Relaxed structures: amorphous Ta49Ti31Hf20 oxide

A learned potential made each cell by melting and quenching, and DFT then relaxed it at 0 K.

A cell of the glass, with its volume free (Hf6O72Ta16Ti10), relaxed in r2SCAN+rVV10:
104
Lattice="10.8815 0 0 0 10.8815 0 0 0 10.8815" pbc="T T T"
Hf 9.679 6.101 0.038
O 0.387 7.389 0.02
Ti 8.753 10.673 0.059
O 4.162 0.078 0.162
O 2.008 1.406 0.161
O 3.087 6.74 0.232
Hf 1.064 3.465 0.306
Ti 3.885 1.906 0.419
Ti 4.618 5.824 0.377
Ti 1.188 10.653 0.374
O 4.687 3.997 0.726
O 8.629 4.268 0.702
Ta 6.84 8.224 0.729
O 10.393 0.212 1.172
O 0.662 5.143 1.328
O 6.059 6.529 1.285
O 8.697 8.73 1.335
Hf 1.742 6.795 1.687
O 2.702 3.051 1.836
O 1.94 10.001 1.811
O 7.978 0.428 1.903
O 5.033 1.77 1.968
O 9.175 6.35 2.035
O 0.271 2.42 2.093
O 6.174 9.038 2.262
O 3.614 5.502 2.495
Ti 6.804 1.691 2.596
O 6.495 3.688 2.615
Ta 8.337 4.577 2.624
O 0.428 8.126 2.579
Ta 4.5 3.829 2.704
Ta 9.832 1.106 2.789
O 3.2 7.912 2.813
O 8.557 2.568 2.876
Ta 9.491 8.133 3.027
Ti 1.722 2.314 3.443
O 9.743 10.087 3.535
O 2.616 0.662 3.678
Ta 2.57 9.524 3.659
O 9.805 4.439 3.832
O 7.493 5.792 3.801
O 1.607 6.192 3.811
O 4.44 10.028 3.938
O 3.709 2.727 4.076
O 7.887 8.445 4.105
O 0.214 1.261 4.223
Ti 6.165 8.864 4.172
O 6.274 1.277 4.254
Hf 3.628 6.517 4.408
Ti 4.391 0.988 4.481
O 4.972 4.822 4.49
O 1.369 3.656 4.615
O 10.038 6.96 4.637
O 5.52 7.272 4.731
Ta 0.329 5.251 4.762
O 1.054 9.748 4.829
O 8.842 0.976 5.182
O 2.995 8.317 5.278
Ta 6.599 5.328 5.42
Ta 10.339 10.476 5.463
O 7.453 3.652 5.615
O 6.193 9.781 5.884
O 4.029 0.951 6.187
O 2.924 6.047 6.336
O 9.492 9.004 6.255
Ta 7.926 1.965 6.531
O 8.114 6.272 6.549
O 0.18 5.759 6.596
Ti 9.657 7.152 6.561
O 0.029 0.529 7.016
O 5.745 5.731 7.062
Ti 2.649 7.855 7.082
O 6.182 2.109 7.313
O 0.954 3.387 7.299
O 3.705 3.652 7.442
O 1.155 8.897 7.433
O 7.963 0.207 7.574
O 9.204 2.593 7.713
Ta 6.592 9.864 7.659
Ta 4.347 1.99 7.849
Hf 2.139 4.89 7.942
O 3.97 8.583 8.035
O 7.006 8.113 8.106
Ta 0.763 1.795 8.154
O 2.501 1.195 8.327
O 9.921 7.329 8.506
Ta 6.857 6.203 8.576
O 1.845 6.824 8.594
O 5.129 10.767 8.557
O 7.789 4.604 8.848
Ta 0.503 8.329 9.158
O 5.333 5.889 9.567
O 4.629 2.253 9.716
Hf 8.943 3.22 9.698
Ta 4.049 9.611 9.745
O 10.83 2.143 9.846
O 2.288 4.054 9.777
O 10.473 4.577 9.885
O 10.476 9.918 9.919
O 2.117 9.443 10.002
O 8.33 1.419 10.344
O 7.885 6.885 10.32
O 7.359 9.719 10.304
O 5.168 8.426 10.564

A cell of the glass, with its volume free (Hf7O67Ta14Ti9), relaxed in r2SCAN+rVV10:
97
Lattice="10.807 0 0 0 10.807 0 0 0 10.807" pbc="T T T"
O 8.474 6.157 0.393
O 3.393 7.352 0.361
O 5.979 6.375 0.501
Ta 3.544 1.098 0.564
O 7.28 3.203 0.706
O 9.919 2.359 1.019
O 5.172 1.854 1.062
Hf 10.445 5.676 1.142
O 6.229 9.899 1.164
O 9.182 10.46 1.337
O 2.452 2.382 1.444
O 3.183 5.071 1.511
O 1.841 8.868 1.66
Ta 7.19 6.249 2.002
O 3.537 10.722 2.007
Ta 6.336 2.698 2.343
Hf 2.669 7.009 2.318
O 0.489 4.134 2.377
Ti 2.248 3.801 2.518
O 0.787 6.607 2.48
O 7.897 7.943 2.471
Hf 9.877 1.258 2.703
O 9.05 5.531 2.738
O 7.521 1.339 2.816
O 6.715 4.503 2.823
Hf 7.516 9.857 2.783
O 0.906 0.56 2.876
O 5.615 6.895 3.147
Ta 2.289 10.058 3.3
O 4.814 2.585 3.613
O 3.376 8.388 3.735
O 0.767 8.953 3.901
O 9.205 10.45 3.856
O 3.206 5.77 3.984
O 9.657 2.769 4.079
Ta 9.817 4.608 4.199
O 2.37 3.327 4.383
O 6.611 9.599 4.506
O 3.043 0.44 4.638
Ti 4.671 6.96 4.651
O 0.585 5.282 4.945
Ta 10.335 9.45 5.145
Ta 3.844 2.053 5.189
O 8.656 5.229 5.505
Ta 2.345 5.07 5.634
O 5.788 5.696 5.567
O 8.756 8.488 5.609
O 0.117 0.299 5.87
O 5.451 1.422 5.882
O 5.18 8.137 6.093
Ta 6.985 8.887 6.248
O 3.213 6.623 6.309
O 0.56 8.379 6.401
O 3.577 3.77 6.475
O 7.032 3.449 6.604
Ti 7.154 5.278 6.614
Ti 6.891 1.681 7.008
O 8.773 1.442 7.055
O 2.986 1.539 7.118
O 6.869 10.377 7.293
O 1.416 4.908 7.392
O 7.239 7.194 7.42
Ta 10.408 0.831 7.639
O 3.873 9.686 7.628
Hf 4.03 7.707 7.824
Ti 0.286 8.528 8.129
O 9.633 9.819 8.106
O 1.269 10.396 8.086
O 0.551 2.474 8.176
Hf 2.439 3.293 8.195
O 10.397 6.849 8.435
Ta 2.988 0.196 8.497
O 6.112 2.066 8.611
O 7.172 5.039 8.721
O 2.095 7.724 8.718
O 4.861 6.269 8.944
Ti 0.934 5.875 9.139
O 5.611 8.519 9.194
O 8.715 3.028 9.336
O 2.677 4.856 9.545
Hf 6.963 6.922 9.529
O 10.338 0.834 9.705
O 2.83 1.951 9.67
Ta 6.83 3.418 9.701
O 4.712 0.273 9.804
O 7.743 0.389 9.894
Ti 10.235 2.716 10.119
O 7.965 8.674 10.099
Ta 6.279 10.056 10.137
O 0.079 4.517 10.212
O 0.123 9.014 10.186
O 5.093 4.033 10.309
Ta 9.334 10.06 10.314
O 2.524 10.303 10.384
Ti 4.107 5.53 10.536
Ti 1.935 8.532 10.718
O 0.909 6.757 10.777

A cell of the glass, with its volume free (Hf6O72Ta16Ti10), relaxed in r2SCAN+rVV10:
104
Lattice="10.8648 0 0 0 10.8648 0 0 0 10.8648" pbc="T T T"
O 9.889 2.667 0.099
O 5.669 3.804 0.128
Hf 5.076 1.682 0.349
O 10.021 7.802 0.304
Hf 9.46 9.706 0.414
O 7.311 7.226 0.451
O 3.799 7.281 0.491
O 1.31 1.892 0.558
Ta 1.855 3.889 0.636
Ta 9.537 6.03 0.688
O 0.312 5.2 0.917
O 7.998 4.717 1.031
O 6.028 0.069 1.23
O 0.293 10.64 1.298
O 8.81 0.606 1.386
O 3.41 2.764 1.501
Ta 10.569 1.696 1.754
Ta 6.498 4.231 1.925
O 2.517 5.353 2.035
O 8.055 9.178 2.082
O 5.724 2.455 2.257
O 5.499 5.806 2.282
Ta 3.776 6.789 2.29
Ti 7.311 0.028 2.385
O 9.189 2.913 2.37
O 0.924 3.299 2.468
O 8.881 6.584 2.455
Ti 7.09 7.63 2.494
O 5.241 8.23 2.726
O 2.854 8.404 2.956
O 4.074 0.246 3.059
Ta 3.788 2.275 3.387
O 10.612 1.047 3.589
O 7.256 4.188 3.716
Hf 1.404 4.741 3.822
O 7.647 1.324 3.898
Ti 8.606 3.005 3.982
O 0.464 6.625 3.979
Ta 4.357 9.537 3.993
O 6.332 10.152 4.02
O 3.257 3.886 4.097
O 0.346 9.244 4.115
O 2.262 1.469 4.221
O 7.335 7.324 4.185
O 10.049 4.533 4.348
O 3.096 6.364 4.299
Hf 9.211 6.553 4.438
Ti 1.647 8.017 4.482
Ta 0.997 0.113 4.698
O 5.147 2.235 4.835
O 2.59 9.744 4.974
Ta 6.305 0.874 5.25
O 4.69 8.19 5.568
O 9.255 2.483 5.672
O 9.407 8.06 5.745
O 1.19 4.058 5.79
O 4.793 10.6 5.87
O 8.565 5.448 6.053
Hf 3.961 6.31 6.193
Ta 10.016 4.043 6.313
O 5.885 5.759 6.285
O 1.86 7.32 6.308
O 0.472 0.296 6.435
O 7.136 1.193 6.853
O 2.799 2.243 7.147
Ti 8.877 8.545 7.34
Ta 5.006 9.168 7.318
O 6.899 9.161 7.37
Ti 1.89 3.66 7.536
O 0.152 5.29 7.647
Ta 7.164 5.306 7.577
O 9.091 10.392 7.568
O 0.06 2.712 7.673
O 3.411 4.845 7.681
O 8.665 3.959 7.845
Ti 0.83 6.961 7.816
O 4.186 7.435 7.85
O 6.09 3.8 8.031
Ti 10.531 0.629 8.13
O 10.452 8.161 8.21
O 3.265 9.668 8.24
O 5.408 0.073 8.327
O 7.961 7.049 8.252
Hf 3.49 0.879 8.493
Ta 7.391 0.363 8.64
O 9.048 1.604 8.818
O 1.492 0.798 8.895
O 5.997 5.964 9.21
O 1.994 6.921 9.187
Ta 9.973 3.482 9.34
O 4.282 2.521 9.367
Ta 4.786 4.392 9.355
O 1.091 3.759 9.614
O 5.279 8.652 9.585
Ti 6.88 7.785 9.72
Ta 3.296 8.178 9.698
O 9.368 5.229 9.831
O 7.896 9.595 9.825
O 10.554 10.506 9.785
O 6.74 1.421 10.004
O 3.238 4.729 10.49
O 3.474 0.524 10.556
O 2.084 9.218 10.624
Ti 1.492 0.109 10.66

A cell of the glass, with its volume free (Hf6O72Ta16Ti10), relaxed in r2SCAN+rVV10:
104
Lattice="10.9978 0 0 0 10.9978 0 0 0 10.9978" pbc="T T T"
O 7.835 1.945 0.15
Ti 3.346 7.919 0.233
Hf 2.919 1.89 0.35
O 9.934 6.741 0.301
O 1.36 0.359 0.396
O 6.138 3.821 0.455
Ta 7.145 5.242 0.536
O 5.144 8.482 0.558
Ta 10.58 4.918 0.746
O 10.279 3.025 0.948
O 7.688 8.313 1.073
Ta 9.236 1.401 1.334
O 3.293 6.335 1.292
O 8.912 10.544 1.262
O 4.932 1.807 1.384
O 2.479 3.504 1.462
O 2.612 9.012 1.55
O 8.654 4.897 1.829
O 6.232 6.26 1.83
O 10.938 9.094 1.894
Ta 1.479 10.34 2.123
Ti 5.954 8.001 2.173
O 2.829 0.786 2.313
O 0.626 5.365 2.29
Ta 9.098 8.874 2.311
Ta 2.956 4.978 2.508
O 10.855 0.754 2.638
O 8.321 1.752 2.878
Ta 4.617 1.143 3.129
O 4.542 4.378 3.22
O 9.504 7.14 3.212
O 5.363 10.539 3.24
O 4.701 7.756 3.42
O 7.309 8.624 3.452
Ti 8.74 5.541 3.614
O 6.04 2.28 3.947
O 2.401 6.357 3.959
O 9.215 10.007 3.965
O 1.392 10.286 4.037
Ti 0.744 5.704 4.231
O 1.848 4.006 4.278
O 7.166 5.761 4.336
Ta 10.668 0.238 4.504
Ti 7.691 1.766 4.629
O 10.067 4.645 4.589
O 3.587 1.774 4.727
Hf 5.822 4.29 4.821
O 9.718 1.757 5.095
O 7.846 3.471 5.242
Ta 4.227 7.528 5.23
Ta 7.442 9.302 5.233
O 2.781 8.647 5.325
O 7.334 0.147 5.528
O 4.605 5.7 5.55
O 0.18 6.932 5.491
O 1.187 1.149 5.597
Ta 2.241 2.704 5.626
O 5.784 8.596 5.738
O 10.83 9.891 5.988
O 8.708 8.394 6.27
Hf 1.945 10.154 6.342
O 5.361 3.135 6.386
Ta 9.602 3.555 6.426
O 0.622 3.621 6.54
Ti 10.579 8.116 6.655
O 8.947 5.112 7.154
O 3.859 7.383 7.347
O 3.639 10.397 7.337
O 8.677 2.225 7.395
O 2.845 3.002 7.442
O 6.848 6.637 7.471
O 1.311 8.509 7.505
O 1.114 0.201 7.974
Ti 4.937 2.918 8.097
O 1.827 5.597 8.16
O 4.881 4.787 8.334
O 10.29 7.153 8.33
O 5.256 1.035 8.473
O 10.394 3.55 8.512
Ta 5.23 6.557 8.452
Ta 1.261 3.831 8.564
Ti 2.341 7.331 8.585
Hf 8.365 6.373 8.659
O 5.68 8.686 8.905
O 6.67 2.935 9.033
Ta 4.524 10.286 8.991
Hf 8.64 2.779 9.33
O 8.439 8.302 9.498
O 3.094 9.082 9.633
Ta 0.491 0.416 9.659
O 1.541 2.256 9.748
O 3.805 6.721 9.8
O 9.845 1.229 9.96
O 4.139 2.795 9.996
O 6.65 6.427 10.027
Ti 10.633 7.904 10.044
O 10.801 9.689 9.985
O 8.667 4.756 10.139
O 1.374 7.442 10.257
Ti 6.931 8.9 10.348
O 6.547 10.645 10.295
O 0.76 4.699 10.353
Hf 5.836 1.689 10.54
O 4.021 0.294 10.554

A cell of the glass, with its volume free (Hf6O67Ta14Ti10), relaxed in r2SCAN+rVV10:
97
Lattice="10.7782 0 0 0 10.7782 0 0 0 10.7782" pbc="T T T"
O 0.476 4.916 0.049
Hf 7.057 7.83 0.107
O 10.318 2.36 0.212
Hf 3.921 5.853 0.447
O 8.775 8.809 0.449
O 5.954 9.637 0.425
O 2.066 1.396 0.532
Ti 2.076 10.289 0.54
O 7.777 3.598 0.647
O 5.285 2.031 0.736
Ti 10.549 8.521 0.702
Ta 6.534 0.589 0.897
Ti 6.047 3.636 1.124
Ta 9.167 2.703 1.593
O 2.363 6.257 1.646
O 7.408 6.473 1.586
O 8.208 1.043 1.679
O 1.073 9.313 1.695
O 1.378 3.402 1.775
O 10.392 6.827 1.786
O 4.905 4.841 1.949
Ta 0.82 5.289 1.995
O 3.222 10.769 2.218
Ti 2.337 1.806 2.448
O 9.497 4.598 2.363
O 5.891 0.335 2.87
Ta 8.713 6.632 2.894
O 6.398 3.059 3.008
O 9.399 8.488 3.149
O 3.657 2.581 3.235
O 9.877 2.375 3.331
Ta 4.331 10.152 3.709
O 1.235 1.078 3.752
Ta 4.935 4.07 3.924
O 0.756 5.062 3.918
O 3.354 5.173 3.884
O 4.929 8.432 3.885
O 7.387 7.691 4.028
O 8.817 5.624 4.501
O 8.07 0.057 4.555
Hf 6.716 1.511 4.61
Ta 9.543 3.848 4.552
O 5.938 5.495 4.586
Ta 8.644 9.095 4.788
O 2.728 9.77 4.768
O 8.011 2.992 5.108
O 5.001 0.32 5.228
Ta 2.19 5.826 5.166
O 1.004 7.368 5.164
Ta 1.3 0.079 5.324
O 10.516 9.619 5.309
O 5.141 2.906 5.432
Hf 5.868 7.303 5.356
O 3.818 6.774 5.905
O 10.573 3.645 6.056
O 9.225 7.665 6.072
O 2.584 1.317 6.162
O 2.259 4.437 6.324
O 7.119 8.781 6.282
O 0.154 1.062 6.657
O 6.754 1.266 6.776
Ta 0.26 8.049 6.777
Hf 4.56 1.463 6.96
Hf 1.285 2.778 7.13
O 6.927 6.388 7.077
O 1.231 9.642 7.353
O 1.676 6.818 7.503
Ti 3.589 6.567 7.816
Ta 8.107 7.843 7.812
O 3.222 2.767 7.98
O 4.841 5.106 7.95
O 9.552 9.258 8.004
O 10.091 6.754 8.079
O 4.486 8.019 8.113
Ti 7.465 1.881 8.333
O 7.776 3.775 8.304
O 4.625 10.712 8.275
Ta 10.687 0.082 8.432
O 9.149 1.136 8.517
O 5.556 2.481 8.587
Ti 6.753 5.178 8.564
O 0.941 4.106 8.701
O 1.064 1.661 8.949
O 6.876 8.794 8.957
Ti 4.309 3.649 9.077
Ti 0.77 6.053 9.158
Ti 4.879 9.353 9.349
O 7.771 6.512 9.424
O 2.814 6.068 9.494
O 7.07 0.937 9.917
O 0.573 7.482 10.235
O 0.452 10.157 10.18
O 5.616 4.676 10.256
O 3.321 9.479 10.335
Ta 1.27 3.067 10.397
O 3.122 3.78 10.578
O 5.087 7.325 10.749

A cell of the glass, with its volume free (Hf6O70Ta16Ti9), relaxed in r2SCAN+rVV10:
101
Lattice="10.9056 0 0 0 10.9056 0 0 0 10.9056" pbc="T T T"
O 10.038 2.481 0.073
O 5.816 6.046 0.448
O 7.941 4.689 0.497
Ti 7.867 6.623 0.504
Ta 2.209 5.341 0.681
Ta 4.163 10.873 0.758
Ta 7.283 0.442 1.027
O 3.153 7.108 1.097
Ta 5.012 7.716 1.123
O 7.426 2.299 1.153
O 1.839 3.396 1.175
Ti 1.477 8.475 1.249
O 0.558 0.545 1.371
Hf 6.146 4.008 1.355
O 0.814 6.657 1.495
O 7.033 8.011 1.535
O 2.831 9.787 1.546
O 3.736 1.581 1.636
Ta 0.139 2.397 1.656
O 3.94 4.629 1.655
O 9.222 6.731 1.853
O 5.751 10.724 1.93
O 10.74 8.94 2.058
O 10.364 4.23 2.226
O 8.513 10.37 2.222
Ta 3.271 3.119 2.661
Ti 10.45 10.707 2.738
O 6.754 5.181 2.931
O 4.824 8.284 2.856
Hf 8.568 8.378 2.942
O 9.952 1.62 3.016
O 5.312 3.069 2.992
Ta 10.738 5.836 3.036
O 1.839 5.173 3.123
O 1.708 2.166 3.362
O 1.113 10.434 3.957
Ti 5.562 4.639 4.139
O 9.454 6.858 4.259
O 1.052 7.188 4.269
O 3.597 4.134 4.38
O 4.67 6.308 4.403
O 7.18 8.051 4.435
O 9.593 9.629 4.367
Ta 2.748 6.091 4.666
Ti 5.333 8.248 4.658
O 10.711 4.589 4.779
O 5.126 10.026 4.876
Ti 1.572 1.125 4.985
Ti 1.463 8.888 5.031
O 3.107 8.083 5.131
O 4.183 1.756 5.215
O 7.386 0.564 5.401
O 10.627 1.28 5.647
O 5.779 3.923 5.765
Ta 5.536 0.653 5.913
O 1.741 2.72 5.911
Ta 10.637 3.279 6.05
Ta 8.633 7.083 5.988
Hf 9.073 10.713 5.992
O 2.376 10.866 6.143
O 2.684 5.325 6.33
O 7.429 5.76 6.275
Hf 3.697 3.462 6.408
O 8.863 3.283 6.607
O 5.359 7.921 6.569
O 0.577 8.905 6.569
O 8.436 8.806 6.819
O 9.911 6.391 7.148
O 6.069 1.976 7.285
Hf 7.08 3.997 7.41
O 4.775 10.687 7.496
O 0.518 3.957 7.672
O 3.352 2.075 7.929
O 8.975 0.071 7.969
Ta 2.766 0.244 8.07
O 4.832 4.052 8.053
Ta 4.928 8.608 8.189
O 1.331 6.831 8.341
O 3.015 9.147 8.273
Ta 1.013 8.675 8.527
Ta 10.903 5.446 8.634
O 1.042 10.751 8.554
O 6.58 9.28 8.732
O 6.752 5.37 8.862
O 10.135 8.587 8.966
Ta 8.44 9.471 8.98
O 9.213 4.615 9.063
O 4.673 7.059 9.135
Hf 5.212 2.038 9.155
O 7.323 2.724 9.191
Ti 5.079 5.263 9.465
O 3.532 0.575 9.896
O 8.201 7.589 10.031
O 3.169 5.216 10.067
Ti 8.605 3.414 10.272
O 0.62 5.162 10.381
O 1.37 8.677 10.444
O 5.879 0.695 10.535
O 5.207 3.515 10.516
O 8.313 10.506 10.543
O 4.826 9.11 10.815
